Relaxed structures from a DFT study of these cases:
- MoCl5 adsorbed on a full inhibitor layer of acetic acid (bound by AcOH → C2H3O2* + ½ H2; 5.6 per nm²) on bare TiN(100)
- the reaction [C2H3O2]* + MoCl5 → Cl* + [C2H3O2]MoCl4* at a full inhibitor layer of acetic acid (bound by AcOH → C2H3O2* + ½ H2; 5.6 per nm²) on bare TiN(100)
- the reaction MoCl5 → MoCl4* + Cl* at a full inhibitor layer of acetic acid (bound by AcOH → C2H3O2* + ½ H2; 5.6 per nm²) on bare TiN(100)
- MoCl5 adsorbed on a full inhibitor layer of acetic acid (bound by AcOH → C2H3O2* + ½ H2; 5.6 per nm²), less one molecule per cell, on bare TiN(100)

They can include metastable forms and reference structures, such as a clean host or a free molecule. Learned potentials proposed many of the starting structures, and made any amorphous part.

A slab (C20Cl5H30MoN80O20Ti80, net moment 2 μB), relaxed in r2SCAN+rVV10 with the first 80 atoms held:
236
Lattice="13.3585 0 0 0 13.3585 0 0 0 27.5" pbc="T T F"
N 0 0 6
N 6.679 0 6
Ti 4.676 0.668 6
Ti 11.355 0.668 6
N 2.672 1.336 6
N 9.351 1.336 6
Ti 0.668 2.004 6
Ti 7.347 2.004 6
N 5.343 2.672 6
N 12.023 2.672 6
Ti 3.34 3.34 6
Ti 10.019 3.34 6
N 1.336 4.008 6
N 8.015 4.008 6
Ti 6.011 4.676 6
Ti 12.691 4.676 6
N 4.008 5.343 6
N 10.687 5.343 6
Ti 2.004 6.011 6
Ti 8.683 6.011 6
N 0 6.679 6
N 6.679 6.679 6
Ti 4.676 7.347 6
Ti 11.355 7.347 6
N 2.672 8.015 6
N 9.351 8.015 6
Ti 0.668 8.683 6
Ti 7.347 8.683 6
N 5.343 9.351 6
N 12.023 9.351 6
Ti 3.34 10.019 6
Ti 10.019 10.019 6
N 1.336 10.687 6
N 8.015 10.687 6
Ti 6.011 11.355 6
Ti 12.691 11.355 6
N 4.008 12.023 6
N 10.687 12.023 6
Ti 2.004 12.691 6
Ti 8.683 12.691 6
Ti 0 0 8.112
Ti 6.679 0 8.112
N 4.676 0.668 8.112
N 11.355 0.668 8.112
Ti 2.672 1.336 8.112
Ti 9.351 1.336 8.112
N 0.668 2.004 8.112
N 7.347 2.004 8.112
Ti 5.343 2.672 8.112
Ti 12.023 2.672 8.112
N 3.34 3.34 8.112
N 10.019 3.34 8.112
Ti 1.336 4.008 8.112
Ti 8.015 4.008 8.112
N 6.011 4.676 8.112
N 12.691 4.676 8.112
Ti 4.008 5.343 8.112
Ti 10.687 5.343 8.112
N 2.004 6.011 8.112
N 8.683 6.011 8.112
Ti 0 6.679 8.112
Ti 6.679 6.679 8.112
N 4.676 7.347 8.112
N 11.355 7.347 8.112
Ti 2.672 8.015 8.112
Ti 9.351 8.015 8.112
N 0.668 8.683 8.112
N 7.347 8.683 8.112
Ti 5.343 9.351 8.112
Ti 12.023 9.351 8.112
N 3.34 10.019 8.112
N 10.019 10.019 8.112
Ti 1.336 10.687 8.112
Ti 8.015 10.687 8.112
N 6.011 11.355 8.112
N 12.691 11.355 8.112
Ti 4.008 12.023 8.112
Ti 10.687 12.023 8.112
N 2.004 12.691 8.112
N 8.683 12.691 8.112
N 0.005 0.001 10.247
Ti 4.686 0.665 10.231
Ti 11.353 0.663 10.217
Ti 0.663 2.009 10.22
Ti 7.348 1.984 10.223
Ti 3.345 3.339 10.224
Ti 10.023 3.341 10.218
N 8.016 4 10.247
Ti 6.011 4.673 10.206
Ti 12.692 4.676 10.233
N 4.006 5.347 10.25
Ti 2 6.01 10.223
Ti 8.681 6.01 10.215
Ti 11.362 7.343 10.22
Ti 4.665 7.358 10.222
Ti 0.668 8.688 10.227
Ti 7.342 8.679 10.222
Ti 3.341 10.027 10.238
Ti 10.012 10.009 10.217
Ti 6.001 11.372 10.236
Ti 12.693 11.353 10.21
Ti 2.024 12.698 10.226
Ti 8.673 12.687 10.224
N 2.676 1.342 10.264
N 9.355 1.332 10.257
N 5.347 2.669 10.263
N 12.022 2.672 10.258
N 1.337 4.008 10.26
N 10.689 5.343 10.255
N 0.003 6.68 10.26
N 6.673 6.679 10.25
N 2.667 8.022 10.261
N 9.351 8.008 10.253
N 12.02 9.35 10.252
N 5.342 9.359 10.264
N 1.34 10.693 10.259
N 8.009 10.684 10.258
N 4.009 12.026 10.282
N 10.682 12.017 10.253
N 6.68 13.356 10.267
N 6.014 4.68 12.228
N 12.682 11.356 12.233
Ti 13.355 0.003 12.348
N 11.367 0.635 12.282
N 4.68 0.694 12.325
N 0.64 1.994 12.275
N 7.37 1.982 12.266
N 3.374 3.356 12.298
N 10.011 3.36 12.28
N 2.016 5.99 12.291
N 8.653 5.991 12.284
N 4.659 7.379 12.285
N 11.377 7.358 12.288
N 7.355 8.639 12.268
N 0.651 8.719 12.294
N 9.99 9.992 12.272
N 6.005 11.371 12.285
N 2.02 12.717 12.276
N 8.698 12.674 12.318
Ti 9.367 1.323 12.371
Ti 2.683 1.359 12.388
Ti 5.361 2.685 12.393
Ti 12.015 2.673 12.377
Ti 1.338 4.011 12.383
Ti 8.024 4.011 12.352
N 12.69 4.677 12.356
Ti 4.008 5.348 12.355
Ti 10.692 5.345 12.369
Ti 0.004 6.683 12.379
Ti 6.662 6.667 12.361
Ti 2.659 8.025 12.377
Ti 9.345 7.984 12.364
Ti 5.341 9.358 12.379
Ti 12.016 9.355 12.364
N 3.335 10.022 12.361
Ti 1.328 10.705 12.37
Ti 8.021 10.672 12.368
Ti 10.689 12.006 12.365
Ti 3.996 12.039 12.478
Ti 6.693 13.355 12.494
O 7.764 3.829 14.339
O 0.106 13.063 14.342
O 9.706 1.49 14.357
O 2.41 1.649 14.367
O 11.712 2.493 14.381
O 5.724 2.906 14.369
O 1.448 3.673 14.366
O 4.292 5.547 14.351
O 10.504 5.64 14.367
O 6.318 6.512 14.383
O 0.321 6.86 14.379
O 9.473 7.636 14.39
O 2.332 7.856 14.386
O 5.758 9.429 14.371
O 11.776 9.637 14.37
O 7.806 10.338 14.355
O 1.089 11.047 14.375
O 10.779 11.646 14.365
O 3.9 12.116 14.419
Cl 6.801 13.329 14.76
C 1.779 2.587 14.936
C 6.78 3.302 14.944
C 5.263 6.095 14.949
C 6.859 9.725 14.927
C 11.139 10.575 14.937
C 0.54 12.036 14.943
C 10.701 1.984 14.956
C 9.958 6.613 14.961
C 1.329 7.346 14.968
H 3.508 9.815 15.359
C 3.82 11.922 15.673
H 7.634 8.303 16.225
C 3.592 10.527 16.172
H 0.238 2.298 16.302
C 1.326 2.394 16.343
C 7.097 9.251 16.324
H 9.826 9.789 16.338
C 6.885 3.132 16.422
C 5.122 6.287 16.428
C 10.745 10.38 16.366
C 0.402 12.014 16.431
C 10.698 1.957 16.453
C 9.842 6.515 16.453
C 1.351 7.277 16.464
O 3.9 12.882 16.482
H 6.97 2.061 16.622
H 4.605 7.239 16.577
H 8.885 6.033 16.675
H 1.766 6.304 16.741
H 12.861 12.548 16.734
H 11.481 1.274 16.791
H 1.774 1.509 16.78
H 9.736 1.618 16.831
H 10.942 2.947 16.838
H 7.756 3.653 16.812
H 4.415 10.259 16.836
H 2.687 10.523 16.778
H 0.398 10.995 16.811
H 1.558 3.274 16.942
H 5.972 3.466 16.909
H 4.508 5.498 16.857
H 10.638 5.891 16.853
H 6.092 6.34 16.918
H 0.339 7.335 16.861
H 9.847 7.499 16.916
H 1.984 8.056 16.881
H 6.167 9.07 16.853
H 11.499 9.812 16.907
H 7.715 9.956 16.871
H 10.527 11.328 16.851
H 1.26 12.532 16.865
Cl 6.365 12.103 18.03
Cl 4.119 1.98 18.195
Mo 4.422 13.129 18.579
Cl 2.603 11.914 19.186
Cl 5.078 0.112 20.764

A slab (C20H30N80O20Ti80), relaxed in r2SCAN+rVV10 with the first 80 atoms held:
230
Lattice="13.3585 0 0 0 13.3585 0 0 0 25" pbc="T T F"
N 0 0 6
N 6.679 0 6
Ti 4.676 0.668 6
Ti 11.355 0.668 6
N 2.672 1.336 6
N 9.351 1.336 6
Ti 0.668 2.004 6
Ti 7.347 2.004 6
N 5.343 2.672 6
N 12.023 2.672 6
Ti 3.34 3.34 6
Ti 10.019 3.34 6
N 1.336 4.008 6
N 8.015 4.008 6
Ti 6.011 4.676 6
Ti 12.691 4.676 6
N 4.008 5.343 6
N 10.687 5.343 6
Ti 2.004 6.011 6
Ti 8.683 6.011 6
N 0 6.679 6
N 6.679 6.679 6
Ti 4.676 7.347 6
Ti 11.355 7.347 6
N 2.672 8.015 6
N 9.351 8.015 6
Ti 0.668 8.683 6
Ti 7.347 8.683 6
N 5.343 9.351 6
N 12.023 9.351 6
Ti 3.34 10.019 6
Ti 10.019 10.019 6
N 1.336 10.687 6
N 8.015 10.687 6
Ti 6.011 11.355 6
Ti 12.691 11.355 6
N 4.008 12.023 6
N 10.687 12.023 6
Ti 2.004 12.691 6
Ti 8.683 12.691 6
Ti 0 0 8.112
Ti 6.679 0 8.112
N 4.676 0.668 8.112
N 11.355 0.668 8.112
Ti 2.672 1.336 8.112
Ti 9.351 1.336 8.112
N 0.668 2.004 8.112
N 7.347 2.004 8.112
Ti 5.343 2.672 8.112
Ti 12.023 2.672 8.112
N 3.34 3.34 8.112
N 10.019 3.34 8.112
Ti 1.336 4.008 8.112
Ti 8.015 4.008 8.112
N 6.011 4.676 8.112
N 12.691 4.676 8.112
Ti 4.008 5.343 8.112
Ti 10.687 5.343 8.112
N 2.004 6.011 8.112
N 8.683 6.011 8.112
Ti 0 6.679 8.112
Ti 6.679 6.679 8.112
N 4.676 7.347 8.112
N 11.355 7.347 8.112
Ti 2.672 8.015 8.112
Ti 9.351 8.015 8.112
N 0.668 8.683 8.112
N 7.347 8.683 8.112
Ti 5.343 9.351 8.112
Ti 12.023 9.351 8.112
N 3.34 10.019 8.112
N 10.019 10.019 8.112
Ti 1.336 10.687 8.112
Ti 8.015 10.687 8.112
N 6.011 11.355 8.112
N 12.691 11.355 8.112
Ti 4.008 12.023 8.112
Ti 10.687 12.023 8.112
N 2.004 12.691 8.112
N 8.683 12.691 8.112
Ti 4.66 0.669 10.218
Ti 11.351 0.668 10.22
Ti 0.666 2.008 10.226
Ti 7.363 2.016 10.214
Ti 3.343 3.344 10.223
Ti 10.025 3.34 10.226
N 8.017 4.007 10.249
Ti 6.008 4.675 10.208
Ti 12.691 4.676 10.241
Ti 1.999 6.008 10.228
Ti 8.681 6.002 10.224
Ti 11.362 7.344 10.226
Ti 4.664 7.363 10.228
Ti 0.67 8.688 10.232
Ti 7.348 8.681 10.226
Ti 3.34 10.031 10.237
Ti 10.012 10.008 10.22
Ti 5.988 11.342 10.219
Ti 12.686 11.356 10.218
Ti 2.026 12.691 10.226
Ti 8.7 12.676 10.229
N 6.681 13.357 10.233
N 0.006 0.001 10.252
N 2.669 1.343 10.255
N 9.355 1.331 10.254
N 5.348 2.668 10.253
N 12.023 2.673 10.261
N 1.335 4.007 10.264
N 4.007 5.349 10.252
N 10.689 5.344 10.259
N 0.002 6.68 10.263
N 6.674 6.68 10.252
N 2.667 8.022 10.264
N 9.35 8.006 10.255
N 5.341 9.349 10.258
N 12.021 9.35 10.254
N 1.337 10.693 10.261
N 8.009 10.685 10.255
N 4.009 12.025 10.273
N 10.688 12.017 10.253
Ti 6.686 0 12.21
N 6.012 4.67 12.24
N 12.686 11.358 12.244
N 11.365 0.635 12.289
N 4.692 0.685 12.317
N 0.64 1.995 12.285
N 7.368 1.971 12.284
N 3.376 3.354 12.294
N 10.006 3.359 12.291
N 2.017 5.991 12.296
N 8.652 5.993 12.293
N 4.658 7.376 12.293
N 11.376 7.358 12.295
N 7.356 8.649 12.285
N 0.653 8.72 12.301
N 9.986 9.996 12.28
N 6.006 11.379 12.281
N 2.034 12.714 12.281
Ti 13.348 0.007 12.351
Ti 2.691 1.349 12.369
Ti 9.362 1.316 12.368
Ti 5.361 2.68 12.365
Ti 12.012 2.675 12.38
Ti 1.336 4 12.388
Ti 8.012 3.996 12.358
N 12.69 4.675 12.373
Ti 4.012 5.346 12.357
Ti 10.685 5.349 12.373
Ti 0.006 6.68 12.38
Ti 6.666 6.668 12.357
Ti 2.659 8.023 12.378
Ti 9.341 7.991 12.365
Ti 5.344 9.362 12.366
Ti 12.02 9.357 12.362
N 3.335 10.025 12.355
Ti 1.335 10.713 12.372
Ti 8.014 10.68 12.365
Ti 10.68 12.006 12.366
N 8.675 12.683 12.362
Ti 4.019 12.041 12.534
O 2.5 1.658 14.348
O 9.687 1.462 14.388
O 11.695 2.473 14.383
O 5.722 2.777 14.371
O 1.521 3.676 14.393
O 7.716 3.81 14.383
O 4.317 5.527 14.368
O 10.477 5.648 14.383
O 6.334 6.52 14.388
O 0.323 6.865 14.389
O 9.457 7.652 14.399
O 2.335 7.866 14.396
O 5.748 9.423 14.39
O 11.79 9.638 14.377
O 7.735 10.47 14.377
O 1.115 11.073 14.395
O 10.788 11.648 14.383
O 4.083 12.078 14.402
O 0.13 13.09 14.353
C 6.811 9.812 14.945
C 11.172 10.584 14.948
C 10.706 1.94 14.965
C 2.002 2.647 14.957
C 6.759 3.212 14.955
C 5.289 6.086 14.953
C 9.914 6.615 14.966
C 1.326 7.361 14.974
C 0.595 12.079 14.957
H 3.197 9.976 15.504
C 3.854 12.037 15.698
C 3.588 10.659 16.254
C 6.872 2.963 16.429
C 5.16 6.271 16.437
H 7.851 8.699 16.377
C 7.053 9.445 16.38
H 9.876 9.875 16.419
C 10.83 10.406 16.397
O 3.887 13.024 16.409
C 10.755 1.89 16.464
C 1.947 2.57 16.451
C 9.742 6.513 16.455
C 1.342 7.315 16.473
C 0.523 12.106 16.456
H 7.451 2.044 16.554
H 4.547 7.164 16.594
H 4.537 10.263 16.616
H 0.946 2.222 16.721
H 8.681 6.341 16.654
H 11.732 1.523 16.778
H 2.683 1.856 16.815
H 10.647 2.907 16.848
H 1.819 6.376 16.767
H 6.171 9.013 16.844
H 12.978 12.625 16.771
H 1.387 12.667 16.825
H 9.962 1.261 16.86
H 5.891 2.807 16.873
H 2.083 3.559 16.886
H 7.416 3.771 16.917
H 4.637 5.425 16.881
H 10.323 5.685 16.853
H 6.129 6.424 16.905
H 0.327 7.315 16.864
H 10.028 7.448 16.936
H 1.924 8.142 16.877
H 11.577 9.798 16.902
H 7.4 10.314 16.939
H 0.557 11.099 16.865
H 10.697 11.366 16.89
H 2.921 10.743 17.11

A slab (C18Cl5H27MoN80O18Ti80, net moment 2.8 μB), relaxed in r2SCAN+rVV10 with the first 80 atoms held:
229
Lattice="13.3585 0 0 0 13.3585 0 0 0 25" pbc="T T F"
N 0 0 6
N 6.679 0 6
Ti 4.676 0.668 6
Ti 11.355 0.668 6
N 2.672 1.336 6
N 9.351 1.336 6
Ti 0.668 2.004 6
Ti 7.347 2.004 6
N 5.343 2.672 6
N 12.023 2.672 6
Ti 3.34 3.34 6
Ti 10.019 3.34 6
N 1.336 4.008 6
N 8.015 4.008 6
Ti 6.011 4.676 6
Ti 12.691 4.676 6
N 4.008 5.343 6
N 10.687 5.343 6
Ti 2.004 6.011 6
Ti 8.683 6.011 6
N 0 6.679 6
N 6.679 6.679 6
Ti 4.676 7.347 6
Ti 11.355 7.347 6
N 2.672 8.015 6
N 9.351 8.015 6
Ti 0.668 8.683 6
Ti 7.347 8.683 6
N 5.343 9.351 6
N 12.023 9.351 6
Ti 3.34 10.019 6
Ti 10.019 10.019 6
N 1.336 10.687 6
N 8.015 10.687 6
Ti 6.011 11.355 6
Ti 12.691 11.355 6
N 4.008 12.023 6
N 10.687 12.023 6
Ti 2.004 12.691 6
Ti 8.683 12.691 6
Ti 0 0 8.112
Ti 6.679 0 8.112
N 4.676 0.668 8.112
N 11.355 0.668 8.112
Ti 2.672 1.336 8.112
Ti 9.351 1.336 8.112
N 0.668 2.004 8.112
N 7.347 2.004 8.112
Ti 5.343 2.672 8.112
Ti 12.023 2.672 8.112
N 3.34 3.34 8.112
N 10.019 3.34 8.112
Ti 1.336 4.008 8.112
Ti 8.015 4.008 8.112
N 6.011 4.676 8.112
N 12.691 4.676 8.112
Ti 4.008 5.343 8.112
Ti 10.687 5.343 8.112
N 2.004 6.011 8.112
N 8.683 6.011 8.112
Ti 0 6.679 8.112
Ti 6.679 6.679 8.112
N 4.676 7.347 8.112
N 11.355 7.347 8.112
Ti 2.672 8.015 8.112
Ti 9.351 8.015 8.112
N 0.668 8.683 8.112
N 7.347 8.683 8.112
Ti 5.343 9.351 8.112
Ti 12.023 9.351 8.112
N 3.34 10.019 8.112
N 10.019 10.019 8.112
Ti 1.336 10.687 8.112
Ti 8.015 10.687 8.112
N 6.011 11.355 8.112
N 12.691 11.355 8.112
Ti 4.008 12.023 8.112
Ti 10.687 12.023 8.112
N 2.004 12.691 8.112
N 8.683 12.691 8.112
Ti 4.674 0.672 10.214
Ti 11.356 0.67 10.249
Ti 0.658 2.007 10.233
Ti 7.359 1.998 10.221
N 5.347 2.672 10.243
Ti 3.339 3.346 10.213
Ti 10.026 3.335 10.245
Ti 6.014 4.676 10.206
Ti 12.686 4.67 10.246
Ti 1.999 6.013 10.223
Ti 8.686 5.999 10.224
Ti 11.361 7.34 10.225
Ti 4.666 7.358 10.219
Ti 0.668 8.69 10.221
Ti 7.347 8.675 10.218
Ti 3.342 10.022 10.227
Ti 10.015 10.013 10.218
Ti 6.011 11.353 10.213
Ti 12.689 11.362 10.218
Ti 2.006 12.701 10.22
Ti 8.687 12.686 10.228
N 0 0.003 10.268
N 2.67 1.344 10.255
N 9.356 1.332 10.256
N 12.02 2.67 10.273
N 1.333 4.008 10.264
N 8.019 4.002 10.26
N 4.007 5.35 10.251
N 10.688 5.34 10.271
N 0.001 6.679 10.262
N 6.677 6.678 10.25
N 2.667 8.02 10.259
N 9.352 8.006 10.255
N 5.343 9.352 10.257
N 12.021 9.351 10.253
N 1.339 10.693 10.252
N 8.015 10.683 10.252
N 4.007 12.025 10.253
N 10.686 12.021 10.264
N 6.68 13.356 10.253
N 6.006 4.678 12.229
N 6.009 11.353 12.238
N 12.693 11.356 12.242
N 4.665 0.703 12.274
N 0.661 1.993 12.287
N 7.344 1.98 12.264
N 10.009 3.345 12.348
N 3.376 3.359 12.269
N 2.019 5.993 12.286
N 8.651 5.99 12.293
N 4.658 7.38 12.281
N 11.38 7.363 12.286
N 7.356 8.646 12.277
N 0.657 8.718 12.286
N 9.991 9.997 12.283
N 2.037 12.715 12.276
N 8.673 12.662 12.324
N 11.361 0.646 12.357
Ti 9.351 1.318 12.36
Ti 2.679 1.36 12.378
Ti 5.353 2.675 12.358
Ti 12.018 2.664 12.403
Ti 1.346 4.014 12.386
Ti 8.006 4.001 12.389
N 12.698 4.685 12.36
Ti 4.016 5.349 12.36
Ti 10.683 5.343 12.407
Ti 0.006 6.683 12.384
Ti 6.67 6.672 12.359
Ti 2.666 8.029 12.381
Ti 9.342 8 12.373
Ti 5.344 9.36 12.377
Ti 12.02 9.357 12.369
N 3.345 10.027 12.352
Ti 1.341 10.691 12.364
Ti 8.018 10.676 12.368
Ti 4.005 12.036 12.37
Ti 10.686 12.01 12.392
Ti 0.004 13.348 12.404
Ti 6.67 13.347 12.368
O 7.735 10.468 14.349
O 1.272 11.005 14.346
O 6.295 13.209 14.343
O 2.576 1.708 14.377
O 5.645 2.812 14.351
O 1.639 3.744 14.356
O 7.614 3.879 14.365
O 4.32 5.56 14.364
O 10.519 5.725 14.378
O 6.32 6.576 14.366
O 0.32 6.876 14.371
O 9.481 7.711 14.367
O 2.333 7.867 14.381
O 5.712 9.501 14.386
O 11.859 9.656 14.36
O 10.867 11.665 14.386
O 4.273 12.249 14.373
O 0.289 13.013 14.39
Cl 9.072 1.173 14.766
Cl 12.138 2.65 14.859
C 5.266 6.175 14.942
C 0.949 12.079 14.94
C 5.262 12.8 14.947
C 2.14 2.75 14.96
C 6.638 3.328 14.954
C 10.023 6.728 14.966
C 1.32 7.377 14.965
C 6.761 9.928 14.954
C 11.341 10.643 14.968
C 2.18 2.798 16.449
C 6.652 3.259 16.444
C 5.102 6.483 16.397
C 6.893 9.773 16.436
C 1.386 12.244 16.355
C 5.208 13.01 16.426
H 1.895 13.203 16.45
Mo 10.715 1.44 16.531
C 10.05 6.754 16.458
C 1.318 7.364 16.46
H 4.552 7.427 16.452
C 11.274 10.596 16.459
H 4.737 0.625 16.589
H 7.492 8.874 16.611
H 2.041 11.425 16.641
H 7.177 2.342 16.729
H 10.226 10.48 16.746
H 2.992 2.188 16.839
H 1.231 2.393 16.82
H 5.636 3.219 16.835
H 2.261 3.828 16.791
H 10.882 6.165 16.835
H 9.134 6.276 16.816
H 1.915 6.509 16.788
H 0.308 7.245 16.843
H 10.075 7.78 16.82
H 1.784 8.269 16.845
H 11.865 9.77 16.847
H 6.212 13.046 16.845
H 7.219 4.085 16.867
H 4.513 5.714 16.892
H 6.066 6.613 16.883
H 5.922 9.645 16.908
H 7.432 10.621 16.857
H 11.59 11.546 16.892
H 4.594 12.253 16.908
H 0.518 12.301 17.014
Cl 9.999 3.425 17.423
Cl 9.351 13.34 17.789
Cl 12.581 1.055 17.901

A slab (C18Cl5H27MoN80O18Ti80, net moment 2.8 μB), relaxed in r2SCAN+rVV10 with the first 80 atoms held:
229
Lattice="13.3585 0 0 0 13.3585 0 0 0 25" pbc="T T F"
N 0 0 6
N 6.679 0 6
Ti 4.676 0.668 6
Ti 11.355 0.668 6
N 2.672 1.336 6
N 9.351 1.336 6
Ti 0.668 2.004 6
Ti 7.347 2.004 6
N 5.343 2.672 6
N 12.023 2.672 6
Ti 3.34 3.34 6
Ti 10.019 3.34 6
N 1.336 4.008 6
N 8.015 4.008 6
Ti 6.011 4.676 6
Ti 12.691 4.676 6
N 4.008 5.343 6
N 10.687 5.343 6
Ti 2.004 6.011 6
Ti 8.683 6.011 6
N 0 6.679 6
N 6.679 6.679 6
Ti 4.676 7.347 6
Ti 11.355 7.347 6
N 2.672 8.015 6
N 9.351 8.015 6
Ti 0.668 8.683 6
Ti 7.347 8.683 6
N 5.343 9.351 6
N 12.023 9.351 6
Ti 3.34 10.019 6
Ti 10.019 10.019 6
N 1.336 10.687 6
N 8.015 10.687 6
Ti 6.011 11.355 6
Ti 12.691 11.355 6
N 4.008 12.023 6
N 10.687 12.023 6
Ti 2.004 12.691 6
Ti 8.683 12.691 6
Ti 0 0 8.112
Ti 6.679 0 8.112
N 4.676 0.668 8.112
N 11.355 0.668 8.112
Ti 2.672 1.336 8.112
Ti 9.351 1.336 8.112
N 0.668 2.004 8.112
N 7.347 2.004 8.112
Ti 5.343 2.672 8.112
Ti 12.023 2.672 8.112
N 3.34 3.34 8.112
N 10.019 3.34 8.112
Ti 1.336 4.008 8.112
Ti 8.015 4.008 8.112
N 6.011 4.676 8.112
N 12.691 4.676 8.112
Ti 4.008 5.343 8.112
Ti 10.687 5.343 8.112
N 2.004 6.011 8.112
N 8.683 6.011 8.112
Ti 0 6.679 8.112
Ti 6.679 6.679 8.112
N 4.676 7.347 8.112
N 11.355 7.347 8.112
Ti 2.672 8.015 8.112
Ti 9.351 8.015 8.112
N 0.668 8.683 8.112
N 7.347 8.683 8.112
Ti 5.343 9.351 8.112
Ti 12.023 9.351 8.112
N 3.34 10.019 8.112
N 10.019 10.019 8.112
Ti 1.336 10.687 8.112
Ti 8.015 10.687 8.112
N 6.011 11.355 8.112
N 12.691 11.355 8.112
Ti 4.008 12.023 8.112
Ti 10.687 12.023 8.112
N 2.004 12.691 8.112
N 8.683 12.691 8.112
Ti 4.674 0.672 10.214
Ti 11.356 0.67 10.249
Ti 0.658 2.007 10.233
Ti 7.359 1.998 10.221
N 5.347 2.672 10.243
Ti 3.339 3.346 10.212
Ti 10.026 3.335 10.246
Ti 6.014 4.676 10.207
Ti 12.687 4.671 10.245
Ti 1.999 6.013 10.223
Ti 8.686 6 10.224
Ti 11.36 7.341 10.225
Ti 4.667 7.358 10.219
Ti 0.667 8.69 10.221
Ti 7.347 8.674 10.218
Ti 3.342 10.023 10.227
Ti 10.015 10.013 10.218
Ti 6.011 11.352 10.213
Ti 12.689 11.362 10.219
Ti 2.006 12.701 10.22
Ti 8.686 12.686 10.228
N 0 0.003 10.267
N 2.67 1.344 10.255
N 9.356 1.332 10.257
N 12.02 2.671 10.274
N 1.333 4.008 10.264
N 8.019 4.001 10.261
N 4.008 5.35 10.251
N 10.688 5.34 10.271
N 0.001 6.679 10.262
N 6.677 6.678 10.25
N 2.667 8.02 10.259
N 9.352 8.006 10.256
N 5.343 9.352 10.257
N 12.021 9.352 10.254
N 1.339 10.693 10.251
N 8.014 10.682 10.252
N 4.007 12.025 10.253
N 10.685 12.021 10.262
N 6.68 13.356 10.254
N 6.006 4.678 12.229
N 6.009 11.353 12.238
N 12.692 11.356 12.242
N 4.664 0.703 12.273
N 0.661 1.992 12.288
N 7.344 1.979 12.264
N 10.008 3.346 12.35
N 3.376 3.359 12.268
N 2.019 5.993 12.286
N 8.652 5.99 12.295
N 4.658 7.38 12.28
N 11.381 7.364 12.282
N 7.357 8.645 12.279
N 0.657 8.719 12.286
N 9.991 9.996 12.282
N 2.037 12.715 12.276
N 8.673 12.662 12.324
N 11.361 0.646 12.356
Ti 9.353 1.317 12.362
Ti 2.678 1.359 12.378
Ti 5.352 2.674 12.358
Ti 12.018 2.665 12.404
Ti 1.347 4.014 12.387
Ti 8.006 3.999 12.391
N 12.7 4.686 12.355
Ti 4.017 5.35 12.36
Ti 10.681 5.341 12.406
Ti 0.006 6.682 12.383
Ti 6.672 6.671 12.361
Ti 2.665 8.03 12.38
Ti 9.341 7.999 12.377
Ti 5.343 9.359 12.377
Ti 12.02 9.359 12.37
N 3.345 10.027 12.353
Ti 1.342 10.692 12.363
Ti 8.017 10.675 12.367
Ti 4.006 12.036 12.369
Ti 10.685 12.011 12.389
Ti 0.003 13.349 12.404
Ti 6.671 13.347 12.37
O 5.64 2.809 14.347
O 1.265 11.002 14.347
O 6.294 13.213 14.342
O 2.577 1.707 14.377
O 1.642 3.744 14.354
O 7.612 3.87 14.364
O 4.322 5.559 14.363
O 10.556 5.738 14.372
O 6.32 6.577 14.362
O 0.316 6.882 14.37
O 9.51 7.72 14.37
O 2.331 7.869 14.384
O 5.706 9.508 14.384
O 11.858 9.658 14.368
O 7.73 10.471 14.351
O 10.854 11.661 14.38
O 4.271 12.255 14.374
O 0.277 13.01 14.387
Cl 9.088 1.155 14.769
Cl 12.132 2.68 14.86
C 5.268 6.174 14.94
C 0.92 12.067 14.944
C 5.256 12.813 14.945
C 2.143 2.75 14.96
C 6.633 3.324 14.953
C 10.128 6.774 14.957
C 1.309 7.398 14.964
C 6.748 9.947 14.955
C 11.321 10.641 14.967
C 2.188 2.805 16.447
C 6.639 3.263 16.443
C 5.114 6.486 16.395
C 10.42 6.926 16.411
C 6.854 9.826 16.443
C 1.305 12.215 16.376
C 5.192 13.046 16.42
Mo 10.693 1.516 16.549
C 1.238 7.486 16.456
H 4.698 7.496 16.451
H 11.341 7.512 16.48
C 11.209 10.58 16.455
H 1.874 13.14 16.48
H 4.776 0.689 16.562
H 7.142 2.334 16.735
H 0.664 8.384 16.703
H 7.374 8.887 16.652
H 10.218 10.181 16.69
H 1.896 11.363 16.7
H 2.97 2.16 16.842
H 1.221 2.449 16.823
H 5.621 3.246 16.827
H 2.318 3.833 16.781
H 7.449 10.643 16.849
H 7.222 4.078 16.863
H 4.423 5.795 16.873
H 10.584 5.955 16.872
H 6.08 6.487 16.896
H 0.709 6.624 16.86
H 9.629 7.482 16.911
H 2.229 7.584 16.891
H 5.87 9.785 16.904
H 11.96 9.915 16.875
H 11.258 11.572 16.901
H 4.533 12.329 16.904
H 6.192 13.038 16.853
H 0.416 12.34 16.996
Cl 9.97 3.506 17.424
Cl 9.33 0.076 17.832
Cl 12.563 1.129 17.904
